Relaxed structures: monolayer BiOBr on Ti(10-11)

The learned potential PET-MAD placed the sheet on the contact. DFT then relaxed the sheet and the contact's outer planes.

The sheet on a slab of the contact (Bi6Br6O6Ti24), relaxed in r2SCAN+rVV10:
42
Lattice="3.8985 3.8985 0 -7.7969 3.8985 0 0 0 29.6075" pbc="T T F"
Ti 0.602 1.054 7.054
Ti -1.997 2.353 7.054
Ti -4.596 3.653 7.054
Ti 0.502 3.803 7.406
Ti -2.097 5.102 7.406
Ti -4.696 6.402 7.406
Ti -1.298 0.653 9.191
Ti -3.897 1.952 9.191
Ti -6.496 3.252 9.191
Ti 1.201 2.102 9.54
Ti -1.398 3.401 9.54
Ti -3.997 4.701 9.54
Ti 0.701 4.15 11.453
Ti -1.898 5.449 11.453
Ti -4.497 6.749 11.453
Ti -0.699 1.701 11.803
Ti -3.298 3 11.803
Ti -5.897 4.3 11.803
Ti -1.078 3.793 13.536
Ti 1.538 2.548 13.63
Ti -3.686 5.081 13.562
Ti -0.001 0.109 13.965
Ti -2.533 1.408 14.005
Ti -5.109 2.638 14.049
Br -0.334 2.242 15.554
Br -3.249 6.299 16.011
Br -3.664 2.238 16.329
Bi 2.139 3.81 17.885
Bi -5.465 4.499 18.323
Bi -1.476 4.182 18.413
O 0.546 4.296 19.388
O -3.449 4.192 19.487
O -1.493 6.083 19.493
O -5.081 6.301 19.511
O -1.402 2.466 19.711
O -7.069 4.366 19.708
Bi -3.386 2.321 20.752
Bi -3.294 6.287 20.835
Bi 0.429 2.314 20.895
Br -5.218 4.284 22.442
Br 2.611 4.383 22.407
Br -1.384 4.263 22.478

The sheet on a slab of the contact (Bi6Br6O6Ti30), relaxed in r2SCAN+rVV10:
48
Lattice="3.8985 3.8985 0 -7.7969 3.8985 0 0 0 31.8575" pbc="T T F"
Ti -0.097 2.755 7.051
Ti -2.696 4.054 7.051
Ti -5.295 5.354 7.051
Ti 2.402 4.204 7.406
Ti -0.197 5.503 7.406
Ti -2.796 6.803 7.406
Ti 0.602 1.054 9.189
Ti -1.997 2.353 9.189
Ti -4.596 3.653 9.189
Ti 0.502 3.803 9.543
Ti -2.097 5.102 9.543
Ti -4.696 6.402 9.543
Ti -1.298 0.653 11.433
Ti -3.897 1.952 11.433
Ti -6.496 3.252 11.433
Ti 1.201 2.102 11.793
Ti -1.398 3.401 11.793
Ti -3.997 4.701 11.793
Ti 0.701 4.15 13.676
Ti -1.898 5.449 13.676
Ti -4.497 6.749 13.676
Ti -0.699 1.701 14.044
Ti -3.298 3 14.044
Ti -5.897 4.3 14.044
Ti 1.514 2.481 15.787
Ti -3.668 5.093 15.767
Ti -1.057 3.849 15.862
Ti -2.597 1.402 16.201
Ti -5.128 2.703 16.246
Ti -7.702 3.93 16.288
Br -2.927 3.541 17.789
Br 1.957 3.695 18.246
Br -6.257 3.534 18.569
Bi -0.453 5.103 20.127
Bi -0.262 1.896 20.564
Bi -4.069 5.475 20.654
O -2.046 5.59 21.628
O -6.043 5.486 21.728
O -4.085 7.375 21.736
O 0.122 3.695 21.755
O -1.865 1.759 21.949
O -3.994 3.76 21.952
Bi -5.979 3.614 22.993
Bi -2.164 3.606 23.137
Bi 1.91 3.681 23.076
Br 0.02 5.677 24.649
Br -0.014 1.678 24.684
Br -3.975 5.556 24.72
